Relaxed structures: I41/amd Sn(100) on F-43m GaN(110)

3 cells of Sn(100) on 4 of GaN(110), with [001] along [1-10]; the film is strained by +2.7% and −0.2% in the plane and −1.3% along its normal. The learned potential PET-MAD placed the film on the substrate, for up to three pairs of terminations. DFT then relaxed up to 6 Å on each side of the interface, with the rest of the substrate held and the rest of the film rigid, and the same atoms of each slab alone.

The strained slab of I41/amd Sn(100) alone (Sn24), relaxed in r2SCAN+rVV10:
24
Lattice="3.1795 0 0 0 17.9861 0 0 0 21.6" pbc="T T F"
Sn 3.16 2.3 6.625
Sn 3.167 5.297 6.627
Sn 3.163 8.291 6.628
Sn 3.172 11.29 6.628
Sn 3.155 14.288 6.628
Sn 3.162 17.288 6.626
Sn 1.518 2.283 9.328
Sn 1.637 5.282 9.328
Sn 1.528 8.281 9.328
Sn 1.631 11.279 9.328
Sn 1.522 14.276 9.329
Sn 1.632 17.271 9.329
Sn 0.121 2.285 12.262
Sn 3.045 5.279 12.263
Sn 0.121 8.281 12.262
Sn 3.045 11.274 12.263
Sn 0.121 14.276 12.262
Sn 3.045 17.27 12.263
Sn 1.572 2.293 14.975
Sn 1.577 5.293 14.973
Sn 1.572 8.288 14.975
Sn 1.577 11.288 14.973
Sn 1.572 14.284 14.975
Sn 1.577 17.283 14.973
